Relaxed surfaces of Fe2Co2Ge (R-3m)

Miller indices refer to the conventional cell with roughly a = 4.0 Å, c = 24.7 Å. A slab's termination, or an adsorbate's site, needn't be the most stable one. Unless it was free, the lattice is the bulk crystal's, which may come from another functional.

A (11-20) slab (24 Co, 24 Fe and 12 Ge atoms, net moment 101.3 μB), relaxed in r2SCAN:
60
Lattice="6.9482 0 0 2.3161 8.2489 0 0 0 24.1688" pbc="T T F"
Ge 4.651 1.602 6.925
Ge 4.614 6.647 6.925
Fe 4.632 4.124 7.005
Fe 0 0 7.092
Co 2.324 0.804 7.133
Fe 2.27 3.277 7.1
Fe 6.994 4.972 7.1
Co 6.94 7.445 7.133
Co 6.918 2.522 7.151
Co 2.346 5.727 7.151
Fe 3.474 0 9.075
Co 5.783 0.808 9.073
Ge 1.164 1.637 9.08
Co 3.489 2.478 9.052
Fe 5.771 3.297 9.076
Fe 1.158 4.124 9.066
Fe 3.493 4.952 9.076
Co 5.776 5.771 9.052
Ge 8.101 6.612 9.08
Co 3.481 7.441 9.073
Fe 0 0 11.072
Co 2.313 0.803 11.096
Ge 4.626 1.653 11.079
Co 6.948 2.477 11.078
Fe 2.325 3.291 11.078
Fe 4.632 4.124 11.101
Fe 6.94 4.958 11.078
Co 2.317 5.772 11.078
Ge 4.638 6.596 11.079
Co 6.951 7.446 11.096
Fe 3.474 0 13.096
Co 5.787 0.803 13.073
Ge 1.152 1.653 13.09
Co 3.473 2.477 13.091
Fe 5.799 3.291 13.091
Fe 1.158 4.124 13.068
Fe 3.466 4.958 13.091
Co 5.791 5.772 13.091
Ge 8.112 6.596 13.09
Co 3.477 7.446 13.073
Fe 0 0 15.093
Co 2.309 0.808 15.096
Ge 4.638 1.637 15.089
Co 6.963 2.478 15.117
Fe 2.297 3.297 15.093
Fe 4.632 4.124 15.103
Fe 6.967 4.952 15.093
Co 2.302 5.771 15.117
Ge 4.627 6.612 15.089
Co 6.955 7.441 15.096
Co 5.798 0.804 17.036
Co 3.444 2.522 17.018
Co 5.82 5.727 17.018
Co 3.466 7.445 17.036
Fe 3.474 0 17.076
Fe 5.744 3.277 17.068
Fe 3.52 4.972 17.068
Ge 1.177 1.602 17.244
Fe 1.158 4.124 17.164
Ge 8.088 6.647 17.244

A (1 0 -1 10) slab (24 Co, 24 Fe and 12 Ge atoms, net moment 102.6 μB), relaxed in r2SCAN:
60
Lattice="4.0115 0 0 0 14.2179 0 0 0 24.2564" pbc="T T F"
Ge 0 3.003 6.933
Ge 0 8.651 6.949
Fe 2.006 12.913 6.967
Fe 0 0.169 7.084
Co 2.006 4.382 7.119
Fe 0 5.816 7.119
Fe 0 11.435 7.148
Co 2.006 1.561 7.165
Co 2.006 7.255 7.164
Co 2.006 10.025 7.18
Fe 2.006 0.096 9.067
Fe 0 1.542 9.069
Fe 2.006 2.981 9.102
Co 0 4.371 9.096
Ge 2.006 5.796 9.092
Co 0 7.231 9.082
Fe 2.006 8.614 9.128
Co 0 10.028 9.127
Ge 2.006 11.456 9.108
Co 0 12.902 9.067
Ge 0 0.076 11.12
Co 2.006 1.496 11.098
Fe 0 2.929 11.111
Fe 2.006 4.36 11.122
Fe 0 5.782 11.108
Co 2.006 7.19 11.141
Ge 0 8.617 11.127
Co 2.006 10.058 11.125
Fe 0 11.455 11.121
Co 2.006 12.871 11.118
Fe 2.006 0.073 13.136
Co 0 1.47 13.132
Ge 2.006 2.911 13.13
Co 0 4.338 13.116
Fe 2.006 5.746 13.149
Fe 0 7.168 13.135
Fe 2.006 8.599 13.145
Ge 2.006 11.452 13.136
Co 0 12.875 13.138
Co 0 10.032 13.158
Ge 0 0.072 15.149
Co 2.006 1.5 15.13
Fe 0 2.914 15.128
Co 2.006 4.297 15.174
Ge 0 5.732 15.165
Co 2.006 7.157 15.161
Fe 0 8.547 15.154
Fe 2.006 9.986 15.188
Fe 0 11.432 15.189
Co 2.006 12.844 15.189
Fe 2.006 0.093 17.108
Co 0 1.503 17.076
Co 0 4.273 17.092
Fe 2.006 5.712 17.138
Co 0 7.146 17.138
Co 0 9.967 17.091
Fe 2.006 11.359 17.172
Ge 2.006 2.877 17.307
Ge 2.006 8.525 17.323
Fe 0 12.833 17.29

A (10-17) slab (20 Co, 20 Fe and 10 Ge atoms, net moment 85.4 μB), relaxed in r2SCAN with the first 18 atoms held:
50
Lattice="4.0115 0 0 -2.0058 11.5653 0 0 0 26.2829" pbc="T T F"
Co 0 8.078 11.051
Ge 2.006 9.5 11.278
Co 0 10.89 11.535
Fe 0 0.729 11.779
Fe 2.006 2.13 12.026
Fe 0 3.531 12.272
Co 2.006 4.935 12.516
Ge 0 6.326 12.773
Co 2.006 7.747 13
Fe 0 9.13 13.265
Co 2.006 10.513 13.529
Ge 2.006 0.369 13.756
Co 0 1.76 14.013
Fe 2.006 3.164 14.257
Fe 0 4.565 14.504
Fe 2.006 5.966 14.75
Co 0 7.37 14.994
Ge 2.006 8.761 15.251
Fe 0 8.946 7.184
Fe 2.006 10.433 7.368
Ge 0 1.573 7.645
Co 2.006 0.135 7.676
Co 2.006 2.845 8.103
Fe 0 4.2 8.339
Co 2.006 5.62 8.594
Ge 0 6.98 8.756
Co 2.006 8.473 8.919
Fe 0 9.874 9.312
Fe 2.006 11.311 9.54
Fe 2.006 1.137 9.828
Co 0 2.492 10.053
Ge 2.006 3.896 10.291
Co 0 5.303 10.526
Fe 2.006 6.709 10.754
Co 0 10.18 15.491
Fe 0 0.004 15.74
Co 2.006 1.374 16.01
Ge 0 2.784 16.251
Co 2.006 4.19 16.482
Fe 0 5.57 16.698
Fe 2.006 6.979 16.997
Fe 0 8.461 17.319
Co 2.006 9.805 17.461
Ge 0 11.15 17.846
Co 0 1.005 17.907
Fe 2.006 2.424 18.181
Co 0 3.833 18.428
Ge 2.006 5.142 18.84
Co 0 6.592 18.803
Fe 2.006 7.975 19.091

A (1 0 -1 13) slab (28 Co, 28 Fe and 14 Ge atoms, net moment 119.5 μB), relaxed in r2SCAN with the first 26 atoms held:
70
Lattice="4.0115 0 0 -2.0058 17.1662 0 0 0 25.6707" pbc="T T F"
Fe 0 8.026 10.748
Co 2.006 6.626 10.894
Ge 0 5.199 11.087
Co 2.006 3.794 11.242
Fe 0 2.379 11.414
Fe 2.006 0.966 11.583
Fe 2.006 16.72 11.751
Co 0 15.305 11.923
Ge 2.006 13.9 12.078
Co 0 12.473 12.271
Fe 2.006 11.073 12.417
Co 0 9.672 12.564
Ge 2.006 8.246 12.757
Co 0 6.841 12.912
Fe 2.006 5.426 13.084
Fe 0 4.013 13.252
Fe 2.006 2.6 13.42
Co 0 1.186 13.592
Ge 0 16.946 13.748
Co 2.006 15.52 13.941
Fe 0 14.12 14.087
Co 2.006 12.719 14.233
Ge 0 11.293 14.426
Co 2.006 9.887 14.581
Fe 0 8.473 14.753
Fe 2.006 7.06 14.921
Ge 0 4.693 7.157
Co 2.006 3.305 7.305
Fe 0 1.875 7.48
Co 2.006 0.501 7.62
Ge 2.006 16.282 7.579
Co 0 14.893 7.99
Fe 0 12.057 8.149
Fe 2.006 13.517 8.069
Fe 2.006 10.601 8.481
Ge 2.006 7.772 8.635
Co 0 9.186 8.645
Co 0 6.396 8.944
Fe 2.006 5.054 8.968
Co 0 3.562 9.276
Ge 2.006 2.169 9.415
Co 0 0.733 9.59
Fe 0 16.527 9.756
Fe 2.006 15.101 9.883
Fe 0 13.666 10.056
Co 2.006 12.267 10.217
Ge 0 10.839 10.416
Co 2.006 9.424 10.602
Fe 0 5.629 15.087
Co 2.006 4.249 15.255
Ge 0 2.834 15.431
Co 2.006 1.406 15.615
Fe 0 0.03 15.743
Co 0 15.794 15.896
Ge 2.006 14.377 16.076
Co 0 12.953 16.261
Fe 2.006 11.526 16.424
Fe 0 10.062 16.702
Co 0 7.292 16.821
Fe 2.006 8.613 16.763
Co 0 4.471 17.216
Ge 2.006 5.862 17.244
Fe 2.006 3.054 17.39
Co 0 1.62 17.525
Co 2.006 16.024 17.834
Ge 2.006 0.25 17.898
Fe 0 14.645 18.017
Fe 2.006 13.223 18.335
Co 2.006 10.39 18.402
Fe 0 11.818 18.397

A (11-23) slab (24 Co, 24 Fe and 12 Ge atoms, net moment 102.2 μB), relaxed in r2SCAN with the first 22 atoms held:
60
Lattice="6.9482 0 0 -1.158 8.4893 0 0 0 25.6421" pbc="T T F"
Co 5.79 4.196 10.776
Ge 1.158 4.985 10.968
Co 3.474 5.815 11.17
Fe 5.79 6.594 11.359
Co 1.158 7.372 11.548
Ge 3.474 8.203 11.75
Co 0 0.502 11.942
Fe 2.316 1.309 12.138
Fe 4.632 2.112 12.334
Fe 0 2.915 12.529
Co 2.316 3.722 12.725
Ge 4.632 4.511 12.917
Co 0 5.341 13.119
Fe 2.316 6.12 13.308
Co 4.632 6.898 13.497
Ge 0 7.729 13.699
Co 3.474 0.028 13.891
Fe 5.79 0.835 14.087
Fe 1.158 1.638 14.283
Fe 3.474 2.441 14.478
Co 5.79 3.248 14.674
Ge 1.158 4.037 14.866
Ge 1.117 5.976 7.178
Co 3.379 6.803 7.402
Fe 5.775 7.573 7.529
Ge 4.656 0.654 7.674
Co 1.185 8.332 7.729
Co -0.035 1.476 8.134
Fe 2.257 2.241 8.259
Fe 4.64 3.017 8.384
Fe 0.018 3.892 8.59
Co 2.326 4.654 8.792
Ge 4.652 5.427 8.92
Co -0.022 6.304 9.266
Fe 2.311 7.081 9.452
Co 4.628 7.828 9.604
Ge 1.17 0.184 9.815
Co 3.488 1.004 9.986
Fe 5.78 1.77 10.195
Fe 1.149 2.602 10.361
Fe 3.485 3.404 10.561
Co 3.463 4.853 15.088
Fe 5.797 5.635 15.273
Co 1.156 6.424 15.455
Ge 3.479 7.24 15.641
Co 5.809 8.038 15.84
Fe 2.308 0.364 16.031
Fe 4.647 1.192 16.227
Fe 0.053 1.983 16.374
Co 2.307 2.742 16.686
Ge 4.578 3.635 16.954
Co -0.029 4.355 17.006
Fe 2.295 5.188 17.203
Co 4.649 6.007 17.347
Ge 0.024 6.687 17.72
Co 2.291 7.66 17.726
Fe 4.642 8.357 17.919
Fe 1.186 0.724 18.197
Fe 3.629 1.497 18.304
Co 6.035 2.18 18.397

A (1 0 -1 13) slab (28 Co, 28 Fe and 14 Ge atoms, net moment 119.7 μB), relaxed in r2SCAN with the first 26 atoms held:
70
Lattice="4.0115 0 0 -2.0058 17.1662 0 0 0 25.6796" pbc="T T F"
Ge 0 3.267 10.748
Co 2.006 1.861 10.903
Fe 0 0.446 11.075
Fe 0 16.2 11.244
Fe 2.006 14.787 11.412
Co 0 13.372 11.584
Ge 2.006 11.967 11.739
Co 0 10.541 11.932
Fe 2.006 9.14 12.078
Co 0 7.739 12.225
Ge 2.006 6.313 12.417
Co 0 4.908 12.573
Fe 2.006 3.493 12.745
Fe 0 2.08 12.913
Fe 2.006 0.668 13.081
Co 2.006 16.419 13.253
Ge 0 15.014 13.409
Co 2.006 13.587 13.601
Fe 0 12.187 13.748
Co 2.006 10.786 13.894
Ge 0 9.36 14.087
Co 2.006 7.954 14.242
Fe 0 6.54 14.414
Fe 2.006 5.127 14.582
Fe 0 3.714 14.751
Co 2.006 2.3 14.923
Ge 2.006 14.304 7.236
Fe 2.006 17.06 7.223
Co 0 15.657 7.36
Fe 2.006 11.566 7.735
Co 0 12.934 7.667
Fe 0 10.1 7.796
Fe 2.006 8.65 8.135
Ge 2.006 5.843 8.276
Co 0 7.255 8.317
Co 0 4.481 8.646
Ge 2.006 0.374 8.846
Fe 2.006 3.057 8.754
Co 0 1.671 8.911
Co 2.006 15.977 9.275
Fe 0 14.583 9.447
Fe 2.006 13.158 9.553
Fe 0 11.724 9.723
Co 2.006 10.326 9.875
Ge 0 8.898 10.081
Co 2.006 7.483 10.26
Fe 0 6.075 10.414
Co 2.006 4.698 10.551
Ge 0 0.879 15.094
Co 0 16.623 15.274
Fe 2.006 15.245 15.403
Co 0 13.846 15.563
Ge 2.006 12.431 15.748
Co 0 11.02 15.936
Fe 2.006 9.613 16.09
Fe 0 8.199 16.243
Fe 2.006 6.772 16.36
Co 0 5.36 16.646
Co 0 2.49 16.883
Ge 2.006 3.871 16.867
Fe 2.006 1.079 17.054
Co 2.006 16.821 17.188
Co 2.006 14.075 17.5
Ge 0 15.465 17.564
Fe 0 12.683 17.692
Fe 2.006 11.248 18.034
Fe 0 9.795 18.064
Co 2.006 8.436 18.156
Co 2.006 5.751 18.466
Ge 0 7.129 18.533

A (11-26) slab (24 Co, 24 Fe and 12 Ge atoms, net moment 104.3 μB), relaxed in r2SCAN:
60
Lattice="6.9482 0 0 2.3161 9.1726 0 0 0 24.6084" pbc="T T F"
Ge 8.066 6.831 7.182
Co 6.676 2.312 7.279
Fe 2.158 2.938 7.467
Co 3.387 7.509 7.569
Fe 4.602 3.612 7.747
Fe 5.811 8.275 7.83
Fe 6.925 4.501 8.141
Co 8.165 9.046 8.175
Ge 1.227 0.564 8.312
Co 2.324 5.157 8.471
Co 3.476 1.385 8.793
Ge 4.666 5.904 8.753
Fe 5.74 2.055 9.314
Co 6.927 6.714 9.305
Fe 1.138 2.82 9.569
Fe 2.304 7.424 9.636
Fe 3.478 3.58 9.95
Co 4.65 8.133 9.923
Co 5.801 4.334 10.31
Ge 6.967 8.936 10.317
Co 6.982 0.483 10.668
Ge 8.13 5.084 10.669
Fe 2.328 1.192 11.012
Co 3.501 5.809 11.028
Fe 4.612 1.959 11.441
Fe 5.775 6.55 11.42
Fe 6.933 2.703 11.773
Co 8.097 7.269 11.781
Co 2.307 3.435 12.106
Ge 3.477 8.021 12.113
Ge 4.63 4.184 12.495
Co 5.799 8.77 12.502
Fe 5.805 0.329 12.835
Co 6.957 4.936 12.827
Fe 1.179 1.074 13.168
Fe 2.331 5.655 13.188
Fe 3.462 1.84 13.597
Co 4.605 6.396 13.58
Co 5.757 2.55 13.94
Ge 6.924 7.12 13.939
Ge 1.139 3.269 14.292
Co 2.305 7.871 14.298
Co 3.456 4.072 14.685
Fe 4.629 8.625 14.659
Fe 4.652 0.212 15.039
Fe 5.802 4.78 14.973
Fe 6.998 0.977 15.294
Co 8.127 5.491 15.303
Co 2.314 1.647 15.815
Ge 3.44 6.301 15.855
Co 5.782 7.048 16.138
Ge 4.564 2.469 16.296
Co 6.889 3.159 16.434
Fe 8.13 7.704 16.467
Fe 2.295 3.93 16.779
Fe 3.504 8.593 16.861
Co 4.719 4.696 17.039
Fe 3.632 0.095 17.141
Co 6.062 0.72 17.329
Ge 6.988 5.374 17.427

A (0 1 -1 14) slab (28 Co, 28 Fe and 14 Ge atoms, net moment 121.6 μB), relaxed in r2SCAN with the first 28 atoms held:
70
Lattice="4.0115 0 0 0 18.1903 0 0 0 25.8062" pbc="T T F"
Co 0 8.233 10.837
Fe 2.006 17.339 10.859
Fe 0 5.805 11.173
Fe 2.006 14.9 11.173
Co 0 3.377 11.509
Fe 2.006 12.461 11.486
Ge 0 0.926 11.798
Co 2.006 10.02 11.796
Ge 2.006 7.588 12.123
Co 0 16.684 12.125
Co 2.006 5.136 12.412
Fe 0 14.243 12.435
Fe 2.006 2.709 12.748
Fe 0 11.804 12.748
Co 2.006 0.281 13.084
Fe 0 9.365 13.062
Co 0 6.924 13.372
Ge 2.006 16.02 13.373
Ge 0 4.492 13.699
Co 2.006 13.587 13.7
Co 0 2.04 13.987
Fe 2.006 11.146 14.01
Fe 2.006 8.707 14.324
Fe 0 17.803 14.324
Fe 2.006 6.268 14.637
Co 0 15.375 14.66
Co 2.006 3.827 14.947
Ge 0 12.923 14.948
Co 0 1.288 7.291
Ge 0 16.967 7.369
Co 0 14.594 7.826
Fe 2.006 2.78 7.901
Fe 0 12.06 8.129
Fe 2.006 0.361 8.326
Co 0 9.582 8.409
Ge 0 7.143 8.663
Co 2.006 16.152 8.66
Ge 2.006 13.678 8.781
Co 0 4.696 9.02
Co 2.006 11.276 9.214
Fe 0 2.297 9.321
Fe 2.006 8.87 9.544
Fe 0 18.003 9.614
Co 2.006 6.472 9.935
Fe 0 15.576 9.946
Ge 2.006 4.054 10.172
Co 0 13.13 10.227
Co 2.006 1.586 10.54
Ge 0 10.667 10.546
Ge 2.006 1.404 15.249
Co 0 10.467 15.27
Fe 0 8.023 15.551
Co 2.006 17.163 15.579
Fe 0 5.605 15.882
Fe 2.006 14.742 15.96
Fe 0 3.17 16.177
Co 2.006 12.339 16.288
Co 0 0.688 16.588
Ge 2.006 9.921 16.715
Co 2.006 7.441 16.839
Ge 0 16.408 16.927
Co 0 13.981 17.095
Fe 2.006 5.03 17.197
Fe 0 11.522 17.37
Fe 2.006 2.523 17.537
Fe 2.006 0.094 17.7
Co 0 8.995 17.673
Ge 0 6.62 18.13
Co 0 4.165 18.244
Fe 0 1.844 18.691

A (0001) slab (8 Co, 8 Fe and 4 Ge atoms, net moment 33.3 μB), relaxed in r2SCAN with the first 8 atoms held:
20
Lattice="4.0115 0 0 -2.0058 3.4741 0 0 0 29.8263" pbc="T T F"
Fe 0 0 12.024
Fe 0 2.316 12.85
Fe 2.006 1.158 13.677
Co 0 0 14.507
Ge 0 2.316 15.319
Co 2.006 1.158 16.173
Fe 0 0 16.975
Co 0 2.316 17.776
Ge 0 0 7.184
Co 0 2.316 7.981
Fe 2.006 1.158 8.597
Co 0 0 9.581
Ge 0 2.316 10.354
Co 2.006 1.158 11.186
Ge 2.006 1.158 18.634
Co 0 0 19.456
Fe 0 2.316 20.269
Fe 2.006 1.158 21.216
Fe 0 0 21.916
Co 0 2.316 22.546

A (11-29) slab (28 Co, 28 Fe and 14 Ge atoms, net moment 120.8 μB), relaxed in r2SCAN with the first 28 atoms held:
70
Lattice="6.9482 0 0 -1.158 10.2104 0 0 0 26.2941" pbc="T T F"
Fe 5.79 3.118 10.956
Co 1.158 10.153 11.122
Fe 4.632 6.964 11.279
Co 1.158 3.765 11.428
Ge 4.632 0.598 11.6
Fe 0 7.632 11.766
Ge 3.474 4.456 11.931
Co 0 1.289 12.104
Fe 2.316 8.3 12.253
Co 5.79 5.111 12.41
Fe 2.316 1.936 12.576
Co 4.632 8.971 12.742
Fe 1.158 5.782 12.899
Co 4.632 2.583 13.048
Ge 0 9.627 13.221
Fe 3.474 6.45 13.386
Ge 0 3.274 13.552
Co 3.474 0.107 13.724
Fe 5.79 7.118 13.873
Co 2.316 3.929 14.03
Fe 5.79 0.754 14.196
Co 1.158 7.789 14.363
Fe 4.632 4.6 14.52
Co 1.158 1.401 14.669
Ge 3.474 8.445 14.841
Fe 0 5.268 15.007
Ge 3.474 2.092 15.172
Co 5.79 9.135 15.345
Ge -0.116 7.913 7.076
Co 2.122 8.671 7.75
Fe 5.755 5.504 7.813
Fe 4.559 9.204 8.032
Co 1.066 6.15 8.25
Ge 4.692 2.955 8.394
Ge 3.402 6.717 8.547
Fe -0.015 9.956 8.477
Co -0.026 3.708 8.906
Fe 3.496 0.505 8.988
Co 5.71 7.456 9.204
Fe 2.346 4.306 9.273
Co 5.848 1.068 9.416
Fe 1.101 8.12 9.715
Co 4.629 4.967 9.826
Ge 1.187 1.831 9.891
Fe 3.449 8.802 10.096
Ge 0.009 5.64 10.346
Co 3.485 2.478 10.482
Fe 5.792 9.489 10.631
Co 2.334 6.288 10.778
Fe 2.317 5.965 15.525
Co 5.799 2.733 15.656
Fe 1.184 9.797 15.847
Co 4.63 6.596 15.961
Fe 1.166 3.409 16.154
Co 4.611 0.215 16.314
Ge 0.043 7.259 16.508
Fe 3.496 4.11 16.643
Ge -0.057 0.851 16.902
Co 2.317 7.981 16.94
Fe 5.841 4.784 17.057
Co 2.248 1.618 17.324
Fe 4.69 8.561 17.398
Co 1.161 5.321 17.595
Fe 4.637 2.216 17.706
Co 0.08 9.25 17.821
Ge 3.427 6.199 18.189
Fe 0.005 2.983 18.322
Co 5.767 6.684 18.472
Fe 2.481 3.623 18.688
Co 4.837 4.189 18.998

A (0 1 -1 11) slab (24 Co, 24 Fe and 12 Ge atoms, net moment 104.1 μB), relaxed in r2SCAN with the first 23 atoms held:
60
Lattice="4.0115 0 0 2.0058 15.176 0 0 0 25.8492" pbc="T T F"
Fe 2.006 9.344 10.847
Co 4.012 13.601 11.029
Fe 4.012 2.691 11.226
Co 2.006 6.964 11.433
Ge 4.012 11.216 11.607
Fe 4.012 0.298 11.791
Ge 2.006 4.556 11.975
Co 4.012 8.807 12.149
Fe 2.006 13.08 12.356
Co 2.006 2.171 12.552
Fe 4.012 6.428 12.735
Co 2.006 10.685 12.918
Fe 4.012 14.951 13.114
Co 4.012 4.048 13.321
Ge 2.006 8.3 13.495
Fe 4.012 12.558 13.679
Ge 4.012 1.64 13.863
Co 2.006 5.891 14.037
Fe 4.012 10.164 14.244
Co 2.006 14.43 14.441
Fe 2.006 3.512 14.623
Co 4.012 7.769 14.806
Fe 2.006 12.035 15.002
Fe 4.012 0.058 7.201
Co 2.006 4.431 7.441
Ge 2.006 1.87 7.708
Co 2.006 12.85 7.711
Fe 4.012 5.981 7.915
Ge 2.006 10.434 8.228
Co 4.012 14.62 8.317
Fe 4.012 3.622 8.543
Co 2.006 8.022 8.824
Fe 4.012 12.231 8.92
Co 4.012 1.308 9.164
Fe 2.006 5.651 9.362
Co 4.012 9.891 9.55
Ge 2.006 14.107 9.746
Fe 2.006 3.187 9.882
Ge 4.012 7.502 10.03
Co 2.006 11.736 10.295
Fe 2.006 0.806 10.46
Co 4.012 5.07 10.644
Co 2.006 1.162 15.188
Ge 4.012 5.391 15.361
Fe 2.006 9.64 15.554
Ge 4.012 13.894 15.79
Co 4.012 3.007 15.937
Fe 2.006 7.25 16.105
Co 4.012 11.506 16.274
Fe 4.012 0.596 16.527
Co 2.006 4.833 16.759
Fe 4.012 9.202 16.925
Co 2.006 13.43 17.047
Ge 2.006 2.401 17.361
Fe 4.012 6.753 17.513
Ge 2.006 10.999 17.619
Co 2.006 0.026 17.744
Fe 4.012 4.324 17.927
Co 2.006 8.504 18.042
Fe 2.006 6.213 18.725

A (01-12) slab (16 Co, 16 Fe and 8 Ge atoms, net moment 68.7 μB), relaxed in r2SCAN with the first 16 atoms held:
40
Lattice="4.0115 0 0 0 8.5679 0 0 0 26.852" pbc="T T F"
Co 2.006 1.436 11.082
Ge 0 5.722 11.082
Co 0 8.087 11.746
Fe 2.006 3.828 11.753
Fe 0 1.923 12.421
Co 2.006 6.231 12.428
Ge 2.006 0.029 13.092
Co 0 4.314 13.093
Fe 2.006 2.406 13.759
Fe 0 6.69 13.759
Co 0 0.497 14.426
Ge 2.006 4.783 14.427
Fe 0 2.888 15.098
Co 2.006 7.148 15.091
Fe 2.006 0.984 15.766
Co 0 5.292 15.773
Fe 2.006 4.071 7.101
Fe 0 8.518 7.208
Ge 2.006 6.599 7.632
Co 0 2.487 7.721
Co 2.006 0.438 8.341
Fe 0 4.801 8.382
Fe 2.006 2.828 9.078
Co 0 7.186 9.083
Co 2.006 5.256 9.737
Ge 0 0.991 9.753
Fe 0 3.363 10.409
Fe 2.006 7.622 10.401
Co 2.006 3.356 16.437
Ge 0 7.642 16.44
Fe 0 1.458 17.13
Fe 2.006 5.734 17.129
Ge 0 3.927 17.76
Co 2.006 8.151 17.809
Co 0 6.259 18.443
Fe 2.006 1.933 18.462
Fe 0 0.078 19.121
Co 2.006 4.234 19.073
Co 0 2.566 19.675
Ge 2.006 6.627 19.697

A (02-21) slab (24 Co, 24 Fe and 12 Ge atoms, net moment 103 μB), relaxed in r2SCAN with the first 24 atoms held:
60
Lattice="4.0115 0 0 -2.0058 16.5384 0 0 0 24.3639" pbc="T T F"
Fe 0 11.356 10.189
Co 0 13.834 10.363
Fe 0 16.295 10.536
Co 2.006 2.218 10.708
Fe 2.006 4.696 10.882
Co 2.006 7.186 11.057
Ge 2.006 9.637 11.229
Fe 2.006 12.1 11.402
Ge 2.006 14.562 11.575
Co 0 0.475 11.747
Fe 0 2.965 11.922
Co 0 5.443 12.096
Fe 0 7.904 12.268
Co 0 10.366 12.441
Fe 0 12.843 12.615
Co 0 15.334 12.79
Ge 2.006 1.246 12.962
Fe 2.006 3.709 13.135
Ge 2.006 6.172 13.308
Co 2.006 8.623 13.48
Fe 2.006 11.113 13.654
Co 2.006 13.591 13.828
Fe 2.006 16.052 14.001
Co 0 1.975 14.174
Fe 2.006 16.441 7.186
Co 0 2.333 7.373
Fe 0 4.848 7.471
Co 0 7.327 7.698
Ge 0 9.732 7.75
Fe 0 12.22 7.989
Ge 0 14.744 8.025
Co 2.006 0.704 8.235
Fe 2.006 3.219 8.406
Co 2.006 5.682 8.573
Fe 2.006 8.172 8.753
Co 2.006 10.682 8.94
Fe 2.006 13.139 9.113
Co 2.006 15.59 9.342
Ge 0 1.469 9.556
Fe 0 3.946 9.647
Ge 0 6.418 9.873
Co 0 8.863 10.046
Fe 0 4.468 14.36
Co 0 6.95 14.494
Ge 0 9.385 14.663
Fe 0 11.869 14.879
Ge 0 14.403 15.01
Co 2.006 0.249 15.205
Fe 2.006 2.681 15.399
Co 2.006 5.141 15.597
Fe 2.006 7.634 15.782
Co 2.006 10.13 15.967
Fe 2.006 12.594 16.103
Co 2.006 15.011 16.233
Ge 0 0.993 16.405
Fe 0 3.555 16.541
Ge 0 6.053 16.785
Co 0 8.467 16.844
Fe 0 10.934 17.058
Co 0 13.468 17.154

A (11-29) slab (28 Co, 28 Fe and 14 Ge atoms, net moment 121.5 μB), relaxed in r2SCAN with the first 26 atoms held:
70
Lattice="6.9482 0 0 -1.158 10.2104 0 0 0 25.3264" pbc="T T F"
Ge 0 7.263 10.632
Fe 3.474 4.086 10.798
Ge 0 0.91 10.964
Co 2.316 7.953 11.136
Fe 5.79 4.754 11.285
Co 2.316 1.565 11.442
Fe 4.632 8.6 11.608
Co 1.158 5.425 11.775
Fe 4.632 2.236 11.931
Co 0 9.248 12.08
Ge 3.474 6.081 12.253
Fe 0 2.904 12.418
Ge 2.316 9.938 12.584
Co 5.79 6.771 12.756
Fe 2.316 3.572 12.906
Co 5.79 0.383 13.062
Fe 1.158 7.418 13.229
Co 4.632 4.243 13.395
Fe 1.158 1.054 13.552
Co 3.474 8.066 13.701
Ge 0 4.898 13.873
Fe 3.474 1.722 14.039
Ge 5.79 8.756 14.204
Co 2.316 5.589 14.377
Fe 5.79 2.39 14.526
Co 1.158 9.412 14.683
Fe 1.042 5.688 7.181
Co 4.62 2.565 7.308
Fe 3.373 6.358 7.537
Ge 0.009 9.592 7.492
Ge -0.013 3.219 7.627
Co 3.416 0.2 7.94
Fe 5.735 7.145 8.128
Co 2.291 4.013 8.229
Fe 5.823 0.769 8.356
Co 1.149 7.734 8.491
Fe 4.61 4.575 8.648
Co 1.171 1.404 8.842
Ge 3.467 8.498 8.866
Fe -0.042 5.257 9.165
Ge 3.444 2.119 9.317
Co 5.784 9.119 9.545
Fe 2.303 5.93 9.68
Co 5.806 2.754 9.822
Fe 1.164 9.778 9.986
Co 4.608 6.612 10.127
Fe 1.152 3.397 10.298
Co 4.647 0.212 10.441
Fe 4.633 6.24 14.884
Co 1.133 3.048 15.018
Fe 3.46 10.087 15.187
Co -0.007 6.875 15.323
Ge 3.457 3.718 15.472
Fe -0.002 0.569 15.672
Ge 2.355 7.552 15.812
Co 5.781 4.392 15.979
Fe 2.35 1.233 16.105
Co 4.619 8.278 16.323
Fe 1.146 5.008 16.524
Co 4.64 1.85 16.686
Fe -0.026 8.874 16.787
Co 3.454 5.669 16.954
Ge 0.004 2.593 17.269
Fe 2.262 9.554 17.374
Ge 5.783 6.436 17.504
Co 2.389 3.139 17.568
Fe 5.889 0.054 17.693
Co 1.25 7.091 17.824
Fe 4.707 3.912 17.951
Co 1.366 0.632 18.067

A (10-11) slab (24 Co, 24 Fe and 12 Ge atoms, net moment 102.6 μB), relaxed in r2SCAN:
60
Lattice="4.0115 0 0 0 16.6596 0 0 0 24.4611" pbc="T T F"
Fe 0 12.154 7.245
Ge 0 9.651 7.418
Ge 2.006 1.489 7.5
Co 2.006 15.704 7.807
Co 0 7.288 7.873
Fe 0 4.823 8.119
Fe 2.006 13.258 8.213
Co 2.006 10.826 8.399
Co 0 2.398 8.486
Fe 2.006 8.341 8.729
Fe 0 16.643 8.767
Co 2.006 5.883 9.044
Co 0 14.206 9.041
Fe 2.006 3.443 9.332
Fe 0 11.737 9.52
Co 2.006 0.955 9.876
Co 0 9.284 9.85
Ge 0 6.858 10.182
Ge 2.006 15.194 10.177
Fe 0 4.406 10.456
Fe 2.006 12.745 10.544
Ge 0 1.964 10.842
Ge 2.006 10.293 10.838
Co 2.006 7.864 11.18
Co 0 16.18 11.194
Fe 2.006 5.384 11.481
Fe 0 13.729 11.562
Co 2.006 2.942 11.858
Co 0 11.268 11.912
Fe 2.006 0.483 12.231
Fe 0 8.813 12.231
Co 0 6.358 12.549
Co 2.006 14.684 12.603
Fe 0 3.896 12.9
Fe 2.006 12.242 12.98
Co 0 1.445 13.267
Co 2.006 9.762 13.281
Ge 2.006 7.332 13.623
Ge 0 15.662 13.619
Fe 2.006 4.88 13.917
Fe 0 13.219 14.005
Ge 2.006 2.432 14.284
Ge 0 10.768 14.279
Co 2.006 0.011 14.585
Co 0 8.341 14.611
Fe 0 5.889 14.941
Fe 2.006 14.183 15.129
Co 0 3.42 15.42
Co 2.006 11.742 15.417
Fe 0 0.982 15.694
Fe 2.006 9.285 15.732
Co 0 15.228 15.975
Co 2.006 6.799 16.062
Fe 2.006 4.368 16.248
Fe 0 12.803 16.342
Co 0 10.338 16.588
Co 2.006 1.922 16.654
Ge 0 7.974 17.043
Ge 2.006 16.136 16.961
Fe 0 5.472 17.216
